Relaxed structures: In0.8125Ga0.1875As/In0.5Al0.1875Ga0.3125As0.625P0.375 on InP(001)

Each layer is strained to the substrate's lattice, and an alloy is one quasirandom cell.

Bulk In0.5Al0.1875Ga0.3125As0.625P0.375, strained in its (001) plane (3 Al, 10 As, 5 Ga, 8 In and 6 P atoms), relaxed in r2SCAN+rVV10:
32
Lattice="8.3226 0 0 0 8.3226 0 0 0 11.3759" pbc="T T T"
In 0.03 4.244 0.617
Ga 4.142 4.261 0.614
In 4.165 8.241 0.674
In 8.317 8.235 0.669
As 6.14 4.193 2.018
As 2.195 4.307 2.131
P 6.243 8.291 2.135
As 2.078 8.19 2.253
In 6.203 2.076 3.547
In 2.123 2.116 3.595
In 6.212 6.242 3.64
Al 2.115 6.216 3.692
P 0.098 6.144 4.978
As 8.307 2.176 5.089
P 4.069 6.248 5.084
As 4.181 2.06 5.204
Ga 0.028 4.249 6.407
Ga 4.137 4.245 6.424
In 0 8.24 6.462
Ga 4.172 8.221 6.476
As 6.245 4.29 7.722
As 2.08 4.192 7.831
P 6.137 8.183 7.821
As 2.193 8.297 7.936
In 6.198 2.067 9.138
Al 2.113 2.106 9.19
Ga 6.202 6.247 9.207
Al 2.1 6.22 9.265
P 8.303 6.259 10.434
P 4.165 6.156 10.543
As 0.089 2.061 10.55
As 4.063 2.177 10.668

A superlattice of the two layers (4 Al, 39 As, 11 Ga, 33 In and 9 P atoms), relaxed in r2SCAN:
96
Lattice="8.3226 0 0 0 8.3226 0 0 0 35.4667" pbc="T T T"
In 8.301 4.24 0.816
Ga 4.17 4.252 0.814
In 4.161 8.246 0.833
In 8.314 8.244 0.83
As 2.174 4.186 2.231
As 6.139 4.292 2.309
As 6.225 8.192 2.425
As 2.085 8.314 2.371
In 2.122 2.133 3.835
In 6.205 2.115 3.796
In 2.11 6.203 3.875
Ga 6.197 6.202 3.865
As 8.315 2.088 5.322
As 8.216 6.223 5.269
As 4.175 2.18 5.439
As 4.253 6.148 5.386
Ga 4.186 4.174 6.863
In 8.307 4.17 6.868
In 4.177 8.313 6.871
In 8.3 8.304 6.864
As 2.184 4.172 8.3
As 6.145 4.159 8.332
As 2.086 8.319 8.42
As 6.231 0.002 8.453
In 2.123 2.123 9.948
In 2.122 6.205 9.943
In 6.206 2.122 9.956
In 6.203 6.201 9.95
As 8.317 2.089 11.471
As 0.001 6.227 11.452
As 4.175 2.182 11.59
As 4.162 6.141 11.572
Ga 4.176 4.173 13.036
In 8.304 4.169 13.032
In 4.183 8.313 13.029
In 8.289 8.308 13.028
As 2.178 4.152 14.449
As 2.083 0.012 14.542
As 6.143 4.232 14.532
As 6.224 8.235 14.651
In 2.111 6.216 16.036
Ga 6.198 6.194 16.026
In 2.124 2.108 16.07
In 6.204 2.111 16.094
As 8.216 6.218 17.426
As 4.256 6.162 17.546
As 0.016 2.082 17.588
As 4.15 2.162 17.709
Ga 4.168 4.215 19.047
In 0.016 4.207 19.077
In 4.204 8.27 19.117
In 8.284 8.258 19.07
As 6.138 4.179 20.483
As 2.206 4.296 20.542
As 2.071 8.187 20.633
P 6.257 8.297 20.596
In 2.125 2.102 22.004
In 6.205 2.072 22.009
Al 2.118 6.219 22.088
In 6.215 6.24 22.076
P 0.111 6.145 23.389
As 0.001 2.175 23.515
P 4.062 6.251 23.497
As 4.168 2.058 23.63
Ga 4.132 4.249 24.837
Ga 0.039 4.253 24.817
In 0.008 8.238 24.876
Ga 4.167 8.219 24.891
As 6.249 4.293 26.123
As 2.079 4.195 26.244
P 6.138 8.183 26.223
As 2.195 8.297 26.35
In 6.2 2.067 27.535
Al 2.112 2.108 27.591
Ga 6.204 6.25 27.607
Al 2.099 6.222 27.669
P 8.306 6.272 28.831
As 0.09 2.052 28.945
P 4.163 6.153 28.934
As 4.062 2.185 29.059
In 0.03 4.245 30.36
Ga 4.137 4.265 30.387
In 4.159 8.244 30.421
In 0.007 8.237 30.46
As 6.152 4.199 31.763
As 2.173 4.313 31.887
P 6.225 8.29 31.881
As 2.107 8.194 32.035
In 6.199 2.078 33.278
In 2.12 2.133 33.363
In 6.21 6.245 33.383
Al 2.113 6.207 33.462
P 0.084 6.236 34.721
As 8.286 2.084 34.825
P 4.079 6.148 34.833
As 4.197 2.18 34.945
